Relaxed structures: amorphous SiO2/HfO2 with an oxide layer of 75% Y and 25% Zr

Each slab has the added oxide between SiO2 below and HfO2 above. Learned potentials melted, quenched and relaxed it. DFT then relaxed only its middle, for up to 12 steps.

A slab (Hf24O109Si24Y6Zr2), relaxed in r2SCAN:
165
Lattice="10.5 0 0 0 10.5 0 0 0 29" pbc="T T F"
O 8.038 7.598 5.173
O 9.515 9.741 5.196
O 1.297 8.131 5.258
O 1.598 0.231 5.423
O 1.614 5.299 5.376
O 8.597 4.931 5.559
O 2.584 2.646 5.673
O 6.602 9.758 5.652
Si 8.099 9.102 5.803
Si 0.568 9.525 5.756
O 4.185 0.449 6.134
Si 8.619 6.443 6.137
Si 1.216 6.733 6.099
O 0.085 3.268 6.171
Si 1.607 3.85 6.181
Si 2.69 1.112 6.255
O 10.165 6.702 6.539
Si 9.147 3.828 6.634
O 7.977 2.748 6.8
Si 5.559 10.349 6.792
O 2.138 6.81 7.434
O 8.351 9.051 7.415
O 0.426 9.484 7.382
O 6.371 1.012 7.539
O 7.773 6.522 7.51
O 2.039 4.202 7.699
O 2.243 1.185 7.825
O 9.152 0.88 8
Si 7.746 1.691 7.996
O 5.19 9.317 8.024
O 9.245 4.48 8.142
Si 9.56 9.828 8.17
Si 2.451 5.575 8.447
Si 8.066 5.465 8.69
O 4.051 5.562 8.692
O 6.657 4.666 8.769
Si 2.718 1.275 9.364
O 7.569 2.213 9.491
O 4.029 0.416 9.614
Si 5.389 5.355 9.627
Si 4.747 9.469 9.606
O 9.489 9.49 9.73
O 1.551 5.553 9.785
O 3.118 2.76 9.852
O 8.718 6.214 9.997
O 3.559 8.358 9.958
O 5.933 6.678 10.32
O 1.56 0.739 10.369
O 1.001 8.281 10.714
O 4.966 4.307 10.82
O 5.816 9.559 10.83
O 9.863 1.901 10.886
Si 8.336 2.403 10.878
Si 10.114 8.985 11.107
Si 3.827 3.26 11.223
O 8.46 3.965 11.187
Si 2.54 8.139 11.187
Si 1.63 5.418 11.373
Si 8.964 5.46 11.396
Si 0.589 1.147 11.594
O 2.474 4.102 11.909
O 0.061 5.376 11.925
O 2.519 6.654 11.893
Y 6.687 7.863 11.948
O 7.454 1.693 11.998
O 9.058 8.222 12.016
O 10.488 10.221 12.167
O 4.34 2.125 12.252
O 2.903 9.13 12.397
O 8.122 5.967 12.672
O 1.204 1.914 12.85
Zr 5.94 0.905 12.946
O 5.046 7.749 13.393
O 7.171 9.736 13.588
Si 3.858 8.753 13.687
Zr 2.073 3.312 14.04
Y 9.39 9.148 14.132
O 4.42 10.277 14.056
O 3.913 4.018 14.243
Y 9.351 5.27 14.299
O 1.026 4.864 14.598
O 6.583 1.643 14.739
O 10.082 7.145 14.891
O 2.788 8.351 14.884
O 6.503 4.524 15.133
Si 4.901 4.394 15.434
O 9.146 3.299 15.489
O 0.421 9.945 15.547
Y 2.547 0.074 15.672
O 1.605 2.25 15.696
Y 6.479 10.105 15.72
Y 1.494 6.83 15.859
Hf 7.254 2.971 16.238
O 4.284 5.669 16.243
O 8.476 9.32 16.158
O 4.893 3.016 16.425
O 4.525 9.979 16.591
Hf 0.008 2.911 16.972
O 7.182 1.249 17.337
Hf 10.044 9.664 17.352
O 0.992 4.521 17.54
O 0.565 7.917 17.624
O 2.236 10.124 17.76
O 0.056 1.107 17.878
O 6.276 4.503 17.869
O 5.999 7.948 17.892
O 8.68 3.443 18.043
Hf 4.906 6.201 18.089
O 3.37 7.512 18.342
Hf 4.718 2.911 18.409
Hf 4.345 9.458 18.453
O 5.02 0.93 18.733
O 2.821 2.418 18.728
O 8.339 9.666 18.877
O 3.783 4.718 18.984
O 8.513 6.328 19.126
Hf 6.971 0.759 19.293
Hf 1.693 0.814 19.355
Hf 1.819 4.324 19.366
Hf 7.62 4.584 19.36
Hf 7.389 7.93 19.398
Hf 1.688 8.076 19.366
O 6.315 2.76 19.828
O 0.452 9.657 19.829
O 0.675 2.717 19.919
O 1.069 6.175 19.882
O 6.032 6.186 19.878
O 5.982 9.544 19.91
O 3.035 9.7 19.956
O 1.946 0.922 21.52
O 7.196 0.921 21.524
O 1.943 4.422 21.522
O 7.195 4.421 21.526
O 1.946 7.922 21.519
O 7.197 7.92 21.524
O 4.668 0.922 21.716
O 9.917 0.921 21.712
O 4.666 4.42 21.716
O 9.916 4.422 21.717
O 4.67 7.92 21.715
O 9.917 7.922 21.716
Hf 0.532 2.673 22.003
Hf 5.783 2.672 22.009
Hf 0.531 6.173 22.003
Hf 5.782 6.17 22.007
Hf 0.533 9.672 22.001
Hf 5.784 9.671 22.006
Hf 3.196 0.92 23.106
Hf 8.448 0.92 23.107
Hf 3.195 4.419 23.107
Hf 8.446 4.421 23.11
Hf 3.196 7.92 23.103
Hf 8.447 7.921 23.109
O 1.9 2.673 23.478
O 4.343 2.671 23.533
O 7.152 2.673 23.483
O 9.594 2.67 23.53
O 1.899 6.176 23.477
O 4.341 6.169 23.529
O 7.15 6.173 23.482
O 9.593 6.172 23.531
O 1.901 9.675 23.476
O 4.343 9.67 23.529
O 7.151 9.674 23.481
O 9.594 9.672 23.529

A slab (Hf24O109Si24Y6Zr2), relaxed in r2SCAN:
165
Lattice="10.5 0 0 0 10.5 0 0 0 29" pbc="T T F"
O 6.117 7.909 5.134
O 3.55 8.438 5.073
O 8.722 7.001 5.305
O 0.806 8.001 5.267
O 2.307 5.9 5.514
O 5.354 0.035 5.732
Si 2.321 7.546 5.695
O 6.654 5.325 5.775
Si 4.986 8.916 5.759
Si 7.18 6.887 5.865
O 6.625 2.439 6.136
Si 10.06 7.42 6.171
O 7.717 10.283 6.601
Si 6.469 0.862 6.657
O 0.992 3.598 6.708
Si 6.401 3.985 6.718
Si 1.484 5.181 6.762
O 0.138 6.085 6.932
O 9.618 8.591 7.223
O 4.889 4.062 7.287
O 2.421 7.739 7.31
O 7.299 7.582 7.351
O 4.834 8.659 7.366
Si 8.091 9.01 7.588
O 7.447 4.266 7.917
Si 1.266 2.675 8.043
O 2.571 5.163 7.988
O 0.709 1.144 8.155
O 2.889 2.609 8.234
Si 3.432 8.661 8.16
O 2.777 10.134 8.152
O 6.251 1.048 8.282
Si 3.678 4.028 8.354
Si 1.555 0.103 9.071
O 7.968 9.248 9.185
O 0.815 3.557 9.366
Si 7.675 4.005 9.453
O 3.598 7.972 9.603
O 0.754 9.304 9.56
O 8.909 3.026 9.827
O 4.195 4.349 9.821
Si 6.175 1.511 9.899
O 8.114 5.497 9.932
O 6.453 3.133 10.001
O 2.05 0.945 10.344
Si 10.261 3.411 10.554
O 7.447 0.798 10.651
O 10.133 7.29 10.74
Si 7.957 9.783 10.722
O 4.943 1.264 10.882
Si 0.219 8.808 11.014
Si 9.083 6.124 11.055
O 5.559 6.948 11.075
Si 3.985 7.389 11.061
Si 3.716 4.471 11.35
O 9.451 9.765 11.361
O 10.004 4.777 11.485
O 3.142 6.012 11.454
O 2.741 3.142 11.618
Si 1.812 1.812 11.663
O 0.233 2.322 11.666
O 7.052 8.915 11.757
O 3.771 8.61 12.097
O 8.063 6.538 12.224
Si 6.631 7.407 12.232
O 1.312 8.957 12.159
O 4.847 4.172 12.436
O 2.038 0.727 12.864
Y 4.861 1.894 12.991
Si 2.757 9.521 13.021
O 6.017 7.075 13.656
Y 10.041 4.328 13.815
O 1.425 3.229 13.904
O 4.07 10.411 13.893
O 6.448 2.913 14.065
Y 5.573 5.057 14.33
O 2.334 8.792 14.441
Y 0.237 0.819 14.533
O 0.089 6.207 14.476
O 3.292 5.272 14.645
O 9.435 2.507 14.947
O 8.908 10.261 14.872
Si 2.471 3.876 14.958
O 8.076 4.864 14.999
O 3.69 2.759 15.088
Y 1.862 6.872 15.532
Hf 7.693 3.021 15.687
Hf 3.576 9.82 15.904
Hf 7.376 9.978 15.986
O 1.578 0.511 16.133
O 6.424 1.324 16.143
Y 9.087 6.592 16.065
O 1.476 4.345 16.168
O 7.442 7.953 16.156
O 5.744 4.173 16.501
O 5.417 9.245 16.568
O 0.244 7.852 16.712
Hf 4.752 2.291 16.797
O 2.787 8.465 17.046
O 3.736 0.68 17.391
O 7.97 3.288 17.773
O 10.031 5.536 17.761
O 2.875 3.006 17.9
O 7.928 9.797 17.888
O 7.628 6.222 18.047
Zr 6.542 8.002 17.994
Hf 1.712 1.108 18.092
O 2.167 6.197 18.086
Zr 1.127 4.401 18.242
O 0.193 2.429 18.349
O 5.09 6.686 18.343
Hf 6.335 4.613 18.438
Hf 1.264 8.206 18.375
O 5.484 2.59 18.647
O 0.455 10.108 18.749
Hf 9.012 2.855 19.486
Hf 9.107 6.084 19.544
Hf 3.554 6.258 19.583
O 10.123 7.812 19.571
Hf 9.042 9.666 19.578
Hf 3.816 2.905 19.722
O 10.267 4.461 19.935
O 4.921 4.682 19.856
O 7.576 8.145 19.918
O 8.305 1.032 19.999
O 2.551 1.275 19.959
O 2.43 4.488 20.024
O 7.689 4.48 20.04
O 2.517 7.925 20.036
O 3.678 2.787 21.715
O 8.928 2.785 21.713
O 3.679 6.276 21.713
O 8.928 6.282 21.712
O 3.682 9.777 21.709
O 8.934 9.779 21.712
O 1.149 2.78 21.904
O 6.399 2.782 21.907
O 1.15 6.279 21.904
O 6.4 6.279 21.909
O 1.154 9.78 21.911
O 6.405 9.778 21.901
Hf 2.265 1.031 22.194
Hf 7.517 1.032 22.189
Hf 2.269 4.531 22.195
Hf 7.518 4.531 22.195
Hf 2.269 8.029 22.191
Hf 7.52 8.029 22.195
Hf 4.931 2.78 23.3
Hf 10.18 2.78 23.298
Hf 4.931 6.278 23.301
Hf 10.182 6.279 23.298
Hf 4.934 9.777 23.293
Hf 10.181 9.779 23.3
O 0.825 1.031 23.723
O 3.634 1.032 23.664
O 6.075 1.027 23.714
O 8.882 1.034 23.666
O 0.829 4.527 23.721
O 3.635 4.537 23.674
O 6.079 4.526 23.725
O 8.886 4.537 23.671
O 0.83 8.027 23.721
O 3.638 8.03 23.663
O 6.08 8.031 23.721
O 8.888 8.032 23.67

A slab (Hf24O109Si24Y6Zr2), relaxed in r2SCAN:
165
Lattice="10.5 0 0 0 10.5 0 0 0 29" pbc="T T F"
O 10.174 3.996 5.119
O 0.719 6.55 5.187
O 10.313 9.225 5.279
O 7.575 3.194 5.421
O 9.475 1.37 5.51
O 2.319 4.42 5.497
O 6.128 1.006 5.597
Si 9.132 2.937 5.827
O 4.923 3.544 5.771
Si 0.816 5 5.751
Si 0.765 8.012 5.89
O 4.152 6.164 6.04
O 2.261 8.677 5.95
Si 6.217 2.586 6.098
Si 10.264 0.127 6.164
O 5.412 8.695 6.173
Si 3.755 4.588 6.27
O 3.888 0.28 6.35
O 1.303 0.606 6.38
Si 5.433 10.312 6.491
Si 2.505 10.096 6.753
Si 4.936 7.294 6.916
O 0.504 5.069 7.349
O 9.269 3.171 7.431
O 6.242 6.45 7.363
O 0.287 7.834 7.435
O 9.679 10.195 7.627
O 6.409 2.52 7.723
O 3.454 4.271 7.834
O 8.171 8.088 7.784
O 6.099 10.469 7.974
Si 9.75 4.507 8.216
O 4.032 7.667 8.22
Si 9.619 8.668 8.184
O 8.523 5.543 8.343
O 2.544 9.824 8.345
Si 7.463 6.754 8.356
Si 6.594 1.3 8.784
Si 4.189 3.624 9.157
Si 3.39 8.764 9.228
O 4.987 1.786 9.51
O 5.356 4.577 9.53
O 10.342 4.265 9.688
O 7.79 1.354 9.808
O 9.826 8.56 9.767
O 7.225 7.001 9.933
O 4.79 9.249 9.949
O 3.142 3.041 10.263
O 2.467 8.47 10.545
Si 3.867 1.667 10.854
O 2.751 0.488 11.025
Y 6.605 5.197 11.099
Si 7.991 2.067 11.326
Si 9.972 4.263 11.276
Si 5.241 8.604 11.353
O 9.443 2.742 11.509
O 6.848 3.134 11.527
O 8.848 5.415 11.539
Y 9.059 7.655 11.45
O 5.173 6.997 11.596
O 6.758 9.074 11.594
Si 2.632 9.548 11.809
O 4.672 1.68 12.203
O 0.737 4.601 12.203
O 7.819 0.861 12.339
O 2.85 6.143 12.263
O 4.143 9.179 12.439
O 5.134 4.801 12.796
Si 4.349 6.221 12.844
Si 7.44 9.904 12.823
O 1.504 9.369 12.937
O 8.819 9.113 13.065
Si 1.558 5.629 13.155
O 0.64 7.009 13.367
Zr 5.447 2.914 13.624
O 6.517 9.874 14.135
O 4.667 6.946 14.211
Si 1.204 8.346 14.239
O 7.176 2.715 14.314
O 2.172 5.063 14.496
O 3.502 0.134 14.662
O 2.582 8.081 15.038
Zr 4.647 9.119 14.975
O 7.691 7.389 15.102
O 4.404 2.764 15.261
O 0.126 8.709 15.387
Y 8.53 9.395 15.424
Y 3.237 6.158 16
O 9.912 4.069 16.13
Y 8.119 2.872 16.204
O 9.088 0.832 16.337
Hf 3.668 1.246 16.329
O 5.132 7.699 16.615
O 5.053 10.234 16.65
O 1.721 1.439 16.69
O 6.47 4.849 16.763
Hf 7.034 6.772 16.761
O 1.383 6.056 17.402
O 8.32 8.622 17.468
Hf 0.112 1.033 17.667
Y 0.016 7.776 17.71
Hf 10.443 4.581 17.883
O 8.948 6.028 17.891
O 4.007 2.532 18.007
O 3.977 5.593 17.961
O 6.84 2.501 18.053
O 3.023 9.455 18.052
O 9.591 2.689 18.234
Hf 5.338 4.04 18.319
Hf 4.936 8.751 18.429
O 0.039 9.724 18.556
O 6.487 7.134 18.803
O 1.541 4.171 19.193
O 6.337 9.871 19.196
Hf 2.638 5.999 19.448
Hf 8.204 9.495 19.406
O 1.241 1.166 19.452
O 1.389 7.647 19.518
Hf 2.761 2.474 19.622
Hf 8.068 2.696 19.592
Hf 7.876 6.03 19.693
Hf 2.02 9.692 19.684
O 6.687 4.36 19.772
O 8.834 0.817 19.988
O 9.234 4.404 20.01
O 3.973 7.749 19.974
O 3.666 0.689 20.13
O 3.978 4.226 20.085
O 9.021 7.744 20.07
O 2.696 2.536 21.7
O 7.947 2.538 21.705
O 2.687 6.022 21.703
O 7.937 6.022 21.705
O 2.694 9.526 21.702
O 7.946 9.526 21.703
O 5.221 2.531 21.897
O 10.47 2.528 21.895
O 5.213 6.03 21.904
O 10.464 6.025 21.899
O 5.216 9.527 21.898
O 10.471 9.523 21.891
Hf 4.106 0.781 22.186
Hf 9.357 0.775 22.185
Hf 4.1 4.279 22.19
Hf 9.347 4.275 22.191
Hf 4.1 7.778 22.19
Hf 9.352 7.774 22.187
Hf 1.438 2.527 23.283
Hf 6.689 2.531 23.287
Hf 1.433 6.023 23.287
Hf 6.684 6.028 23.29
Hf 1.437 9.523 23.282
Hf 6.687 9.528 23.285
O 0.289 0.773 23.71
O 2.728 0.779 23.651
O 5.54 0.779 23.713
O 7.98 0.78 23.651
O 0.283 4.274 23.716
O 2.724 4.277 23.661
O 5.533 4.279 23.719
O 7.974 4.279 23.666
O 0.285 7.776 23.715
O 2.725 7.776 23.658
O 5.535 7.782 23.72
O 7.977 7.776 23.656

A slab (Hf24O109Si24Y6Zr2), relaxed in r2SCAN:
165
Lattice="10.5 0 0 0 10.5 0 0 0 29" pbc="T T F"
O 3.506 0.895 5.059
O 6.03 0.002 5.187
O 0.724 1.404 5.21
O 8.492 1.073 5.287
O 3.828 8.836 5.498
Si 4.524 10.298 5.723
Si 2.151 1.126 5.942
Si 7.138 0.727 6.132
Si 9.848 1.529 6.067
O 7.426 4.479 6.116
O 1.508 7.546 6.06
O 4.62 3.964 6.172
O 1.972 4.996 6.269
O 9.909 5.659 6.35
O 9.697 3.078 6.473
Si 2.565 8.672 6.543
O 6.497 2.115 6.703
Si 0.924 6.165 6.734
O 1.912 10.171 6.664
O 2.488 2.455 6.838
Si 6.124 3.7 6.775
Si 3.104 3.962 6.839
Si 8.919 4.444 6.822
O 7.571 10.186 7.316
O 4.598 0.019 7.361
O 9.974 0.565 7.38
O 3.237 8.404 8.017
Si 8.942 10.105 8.198
O 6.092 4.233 8.318
O 3.309 4.565 8.304
O 0.801 6.593 8.303
O 8.658 4.427 8.44
O 9.435 8.549 8.432
Si 4.135 9.627 8.645
Si 7.366 4.043 9.293
Si 10.386 7.521 9.29
O 3.11 0.143 9.358
O 8.435 0.093 9.676
O 7.677 2.542 9.702
O 2.154 2.593 9.776
Si 3.184 3.875 9.764
O 5.109 9.071 9.808
O 9.427 6.541 10.142
O 4.641 3.275 10.211
O 7.042 7.562 10.336
O 0.796 8.363 10.344
Si 2.46 1.134 10.428
Si 7.655 1.202 10.557
O 7.332 4.934 10.648
O 2.662 4.966 10.81
Si 8.026 6.427 10.912
O 1.109 0.428 10.97
O 6.077 1.105 10.968
Si 5.795 8.295 11.075
Si 4.951 2.218 11.404
O 3.581 1.365 11.589
Si 0.789 9.44 11.559
O 4.848 7.139 11.782
O 8.466 1.347 11.938
O 9.786 9.475 12.232
O 6.333 9.162 12.343
O 8.054 6.412 12.506
O 1.935 9.092 12.649
O 5.369 3.045 12.731
Zr 2.009 4.968 12.66
O 0.321 6.031 12.779
Si 9.184 0.325 12.982
O 2.11 3.157 13.336
Y 7.16 4.403 13.297
Si 4.584 6.973 13.397
O 10.45 1.048 13.617
O 9.352 3.942 13.572
O 3.293 6.056 13.719
O 4.145 8.457 13.914
O 3.673 0.298 13.993
Si 10.061 5.346 14.035
Si 2.792 9.43 13.998
O 8.069 10.327 14.044
O 5.899 6.315 14.124
Hf 5.715 10.262 14.113
Y 7.867 7.986 14.168
Y 3.933 2.47 14.683
Zr 0.36 2.628 14.719
O 0.837 4.786 14.931
O 9.051 6.218 14.914
O 5.872 1.444 15.011
O 1.947 9.279 15.336
O 7.055 4.174 15.398
O 6.295 9.047 15.471
O 1.901 1.812 15.725
O 4.047 4.307 15.837
O 9.321 2.176 15.932
O 8.995 8.562 15.945
Hf 5.679 5.435 16.306
Y 2.458 6 16.268
O 4.437 7.081 16.382
Y 8.287 0.037 16.521
Hf 1.929 0.199 16.905
Hf 9.183 6.87 16.976
Hf 8.049 3.389 17.068
O 7.093 6.685 17.23
O 0.636 6.461 17.322
O 3.889 10.231 17.26
O 9.297 4.773 17.611
Hf 5.179 8.536 17.63
O 0.147 10.042 17.687
O 6.354 4.308 17.894
O 6.777 9.795 17.928
O 7.777 1.727 18.124
O 3.221 5.407 18.2
O 2.4 1.499 18.457
O 3.357 8.49 18.733
O 9.273 7.398 18.94
Y 3.475 3.362 19.202
O 5.365 7.129 19.185
O 4.967 1.659 19.379
Hf 10.479 5.655 19.439
Hf 3.489 0.06 19.468
Hf 6.757 0.586 19.504
Hf 6.704 5.654 19.459
Hf 10.386 9.084 19.457
Hf 3.225 6.74 19.669
O 1.252 7.258 19.802
O 1.568 4.503 19.994
O 8.577 4.9 20.035
O 5.26 9.738 20.041
O 8.641 9.956 20.003
O 5.084 4.654 20.093
O 1.624 9.919 20.073
O 6.854 5.915 21.647
O 3.358 0.664 21.659
O 6.862 0.665 21.661
O 10.363 0.667 21.655
O 3.35 5.916 21.651
O 10.365 5.915 21.651
O 6.866 3.39 21.849
O 6.859 8.639 21.843
O 10.358 8.641 21.846
O 3.361 3.388 21.852
O 10.364 3.389 21.854
O 3.357 8.64 21.852
Hf 1.612 4.506 22.139
Hf 5.111 4.505 22.133
Hf 8.615 4.504 22.136
Hf 1.608 9.757 22.14
Hf 5.109 9.757 22.143
Hf 8.61 9.757 22.139
Hf 3.363 1.92 23.242
Hf 6.864 1.922 23.242
Hf 10.364 1.918 23.243
Hf 3.355 7.167 23.237
Hf 6.857 7.169 23.232
Hf 10.358 7.171 23.236
O 1.61 0.626 23.614
O 5.112 0.627 23.616
O 8.617 0.626 23.613
O 1.608 5.877 23.613
O 5.105 5.876 23.602
O 8.608 5.879 23.603
O 1.614 3.069 23.67
O 5.115 3.069 23.662
O 8.613 3.07 23.669
O 1.604 8.319 23.666
O 5.11 8.317 23.665
O 8.605 8.319 23.663

A slab (Hf24O109Si24Y6Zr2), relaxed in r2SCAN:
165
Lattice="10.5 0 0 0 10.5 0 0 0 29" pbc="T T F"
O 4.682 3.587 5.105
O 3.889 1.062 5.189
O 7.399 4.626 5.217
O 5.248 6.187 5.183
O 4.439 8.883 5.279
O 2.062 2.992 5.542
O 0.279 1.008 5.622
Si 5.783 4.693 5.601
Si 3.622 2.554 5.828
O 9.86 3.636 5.793
O 8.658 9.953 5.878
O 9.553 6.292 5.951
Si 5.192 7.603 5.977
Si 4.602 10.347 5.987
Si 0.587 2.57 6.114
Si 8.778 4.847 6.118
O 6.201 0.14 6.154
O 6.732 8.081 6.255
O 0.325 8.695 6.389
Si 10.162 10.208 6.419
Si 7.301 9.563 6.657
Si 10.303 7.266 7.043
O 5.727 4.439 7.193
O 4.367 7.405 7.348
O 3.867 2.398 7.448
O 4.069 10.345 7.532
O 0.714 2.523 7.73
O 8.222 4.952 7.664
O 1.017 6.368 7.659
O 10.142 0.188 7.973
O 9.318 7.638 8.287
O 7.586 9.566 8.26
Si 6.739 4.906 8.351
Si 4.22 1.172 8.474
Si 10.347 1.604 8.741
O 3.423 5.443 8.705
O 5.839 1.409 8.795
Si 4.479 6.776 8.821
O 8.702 2.015 8.856
O 6.046 6.282 9.038
Si 2.112 6.394 9.007
Si 8.358 8.521 9.169
Si 7.172 2.108 9.484
O 6.83 3.731 9.478
O 3.228 7.632 9.508
O 3.293 1.196 9.752
O 0.555 1.656 10.139
O 1.237 6.151 10.338
O 8.069 8.289 10.644
O 7.25 1.321 10.907
Si 3.438 1.224 11.375
O 4.788 0.373 11.698
Si 0.516 1.036 11.654
O 10.037 10.31 11.683
O 2.067 0.621 11.97
O 3.675 2.701 11.988
Si 1.425 6.331 11.963
Si 6.293 0.897 12.165
O 2.927 6.5 12.52
O 0.057 2.298 12.59
O 0.348 7.37 12.599
O 0.875 4.927 12.669
Y 8.803 8.948 12.709
O 6.097 2.31 12.956
O 6.799 10.178 13.092
Si 4.603 2.871 13.358
Si 0.387 3.58 13.497
O 4.58 4.431 13.719
O 9.573 4.291 14.199
O 8.725 7.301 14.286
O 4.109 1.725 14.44
Zr 3.652 6.144 14.403
Zr 10.409 6.29 14.446
O 9.204 10.04 14.535
O 1.482 3.292 14.614
O 1.579 10.103 14.806
Y 5.195 10.137 15.045
O 1.86 6.758 15.091
O 4.112 8.048 15.104
Si 0.037 10.113 15.368
Y 2.285 1.719 15.777
O 6.315 3.339 15.972
Y 8.2 4.377 15.997
O 0.111 8.636 16.134
O 3.968 4.942 16.211
Hf 2.246 8.592 16.195
Y 8.315 8.167 16.3
O 0.107 0.879 16.382
O 10.026 5.866 16.373
O 6.811 9.955 16.447
O 7.169 6.172 16.517
O 3.527 10.292 16.503
Si 4.963 3.721 16.718
O 4.149 2.395 17.227
O 1.847 7.311 17.848
O 8.745 1.789 18.177
O 1.724 1.861 18.155
O 5.411 4.457 18.188
O 8.671 4.534 18.203
O 5.324 7.225 18.235
O 8.877 9.711 18.151
O 1.733 9.816 18.176
Hf 7.187 0.402 18.302
O 1.6 4.63 18.267
O 8.708 7.141 18.308
Y 3.487 5.906 18.352
Hf 10.481 5.875 18.395
Hf 3.427 0.595 18.507
Hf 10.492 0.707 18.481
Hf 6.96 6.036 18.57
O 5.251 10.213 18.578
O 6.722 2.1 19.514
Hf 8.669 3.215 19.728
Hf 1.717 3.284 19.737
Hf 1.775 8.496 19.758
Hf 5.228 8.535 19.787
Hf 8.819 8.499 19.836
O 3.561 2.107 19.907
Hf 5.18 3.294 19.887
O 0.112 7.332 19.878
O 10.472 2.147 19.957
O 3.477 7.447 19.988
O 6.995 7.433 20.101
O 7.205 9.947 20.15
O 3.489 4.628 20.21
O 6.974 4.629 20.24
O 10.376 4.647 20.173
O 3.365 9.946 20.229
O 10.498 9.914 20.199
O 1.733 3.519 21.891
O 5.231 3.518 21.89
O 8.727 3.52 21.893
O 1.742 8.769 21.887
O 5.243 8.768 21.892
O 8.738 8.771 21.888
O 1.735 0.798 22.081
O 5.236 0.797 22.088
O 8.735 0.801 22.084
O 1.736 6.047 22.085
O 5.238 6.048 22.087
O 8.737 6.048 22.086
Hf 3.486 4.934 22.372
Hf 6.985 4.933 22.375
Hf 10.485 4.934 22.373
Hf 3.485 10.184 22.371
Hf 6.986 10.184 22.374
Hf 10.485 10.185 22.366
Hf 1.733 2.269 23.474
Hf 5.232 2.272 23.476
Hf 8.732 2.27 23.477
Hf 1.739 7.522 23.473
Hf 5.24 7.521 23.477
Hf 8.739 7.521 23.474
O 3.481 3.569 23.848
O 10.478 3.566 23.847
O 3.49 8.82 23.848
O 6.991 8.817 23.85
O 10.488 8.817 23.84
O 3.48 1.126 23.896
O 6.984 1.123 23.902
O 10.485 1.123 23.898
O 6.976 3.566 23.851
O 3.488 6.378 23.896
O 6.99 6.374 23.902
O 10.489 6.375 23.901

A slab (Hf24O109Si24Y6Zr2), relaxed in r2SCAN:
165
Lattice="10.5 0 0 0 10.5 0 0 0 29" pbc="T T F"
O 6.951 3.549 5.123
O 6.337 0.711 5.193
O 8.089 6.135 5.449
O 4.456 2.57 5.494
O 9.718 8.455 5.505
Si 6.037 2.273 5.634
O 7.079 8.586 5.675
O 1.895 8.942 5.657
O 0.237 0.528 5.8
Si 8.378 7.651 6.041
O 2.039 2.406 6.13
Si 7.242 4.876 6.095
Si 0.393 9.435 6.099
Si 6.135 9.835 6.114
O 3.613 6.975 6.184
O 4.548 9.423 6.164
O 5.799 5.492 6.489
Si 3.227 8.515 6.512
O 9.952 2.892 6.621
Si 0.662 1.818 6.706
Si 3.451 2.865 6.749
O 3.433 4.455 7.031
Si 4.321 5.8 7.055
O 6.229 2.314 7.232
O 8.01 4.345 7.44
O 8.595 7.397 7.628
O 6.647 10.227 7.612
O 0.296 9.447 7.712
Si 8.977 3.139 7.904
O 2.76 8.645 8.086
Si 6.831 1.205 8.233
O 3.767 2.085 8.166
O 0.946 1.65 8.317
O 8.358 1.677 8.335
O 4.397 6.359 8.551
Si 1.286 8.733 8.774
O 0.512 7.299 8.95
Si 9.346 7.296 9.047
O 9.842 3.511 9.21
O 5.887 1.243 9.545
Si 4.426 1.969 9.671
Si 0.436 2.376 9.686
O 8.915 5.956 9.876
O 8.805 8.572 9.904
Si 4.176 6.623 10.112
O 1.666 9.44 10.18
O 4.707 8.131 10.341
O 3.283 1.095 10.377
O 1.521 3.164 10.533
O 10.158 1.244 10.571
O 4.873 3.268 10.6
O 2.726 6.296 10.667
O 5.331 5.785 10.888
Si 2.591 10.385 11.177
Si 8.494 5.688 11.431
Si 8.156 8.712 11.387
O 6.686 9.419 11.429
Si 5.648 4.373 11.526
Y 1.397 4.941 11.603
O 7.323 4.488 11.668
Si 5.144 8.849 11.705
Si 10.347 0.552 12.011
O 8.084 7.178 11.968
O 3.859 9.804 11.991
O 9.235 9.767 12.111
O 1.427 0.286 12.242
O 9.703 5.067 12.311
O 5.239 7.972 13.045
O 5.162 4.244 13.091
O 9.786 1.485 13.206
O 2.497 4.452 13.356
O 3.743 1.986 13.462
O 7.141 1.65 13.742
Y 8.543 3.334 13.766
Si 3.764 3.568 13.752
Zr 8.26 0.083 14.075
O 7.505 8.751 14.11
Si 5.946 8.456 14.453
O 0.042 9.904 14.612
O 5.337 9.917 14.894
O 10.467 3.423 14.951
Hf 4.365 1.099 15.167
O 4.106 3.58 15.373
O 5.792 7.223 15.443
Y 0.426 1.434 15.611
O 7.728 4.045 15.614
O 2.662 0.381 15.695
Y 5.816 5.17 15.715
Y 0.36 5.389 15.746
O 1.846 7.143 15.795
O 9.493 7.107 15.785
O 8.667 0.552 15.894
Hf 0.379 8.524 15.897
O 4.436 1.594 17.235
O 4.316 5.541 17.354
O 1.702 1.819 17.549
O 9.647 2.067 17.514
O 1.662 5.26 17.533
O 9.546 5.292 17.545
O 1.602 9.044 17.543
O 9.605 8.985 17.496
Y 3.143 3.589 17.632
O 6.985 5.519 17.594
O 4.14 8.861 17.561
O 7.099 8.904 17.644
O 7.06 1.923 17.655
Hf 3.021 7.144 17.714
Hf 8.28 3.636 17.8
Hf 8.371 7.189 17.776
Hf 3.043 0.098 17.868
Zr 8.302 0.209 17.867
Hf 5.69 1.855 19.108
Hf 5.652 5.443 19.142
Hf 5.644 8.867 19.085
Hf 0.425 1.992 19.151
O 4.627 3.608 19.157
Hf 0.409 5.322 19.154
O 9.785 7.167 19.23
Hf 0.388 8.964 19.186
O 4.522 0.158 19.321
O 9.778 0.212 19.327
O 4.518 7.129 19.31
O 9.742 3.664 19.41
O 1.835 7.177 19.434
O 7.1 3.716 19.534
O 7.089 7.15 19.546
O 1.826 0.13 19.569
O 7.036 0.164 19.575
O 1.803 3.637 19.569
O 0.686 1.912 21.226
O 5.935 1.912 21.233
O 0.686 5.412 21.227
O 5.936 5.412 21.233
O 0.687 8.911 21.228
O 5.937 8.911 21.232
O 3.214 1.907 21.428
O 8.462 1.907 21.428
O 3.214 5.407 21.426
O 8.462 5.408 21.427
O 3.215 8.907 21.424
O 8.464 8.906 21.428
Hf 2.102 0.157 21.712
Hf 7.351 0.156 21.717
Hf 2.101 3.657 21.711
Hf 7.35 3.657 21.716
Hf 2.101 7.157 21.71
Hf 7.35 7.157 21.716
Hf 4.686 1.905 22.817
Hf 9.939 1.906 22.812
Hf 4.686 5.406 22.817
Hf 9.938 5.407 22.813
Hf 4.686 8.905 22.815
Hf 9.939 8.905 22.814
O 0.733 0.16 23.184
O 3.542 0.156 23.239
O 5.982 0.159 23.189
O 8.793 0.156 23.24
O 0.733 3.658 23.183
O 3.541 3.658 23.239
O 5.982 3.659 23.191
O 8.793 3.657 23.239
O 0.734 7.159 23.185
O 3.541 7.157 23.238
O 5.982 7.16 23.19
O 8.793 7.156 23.241
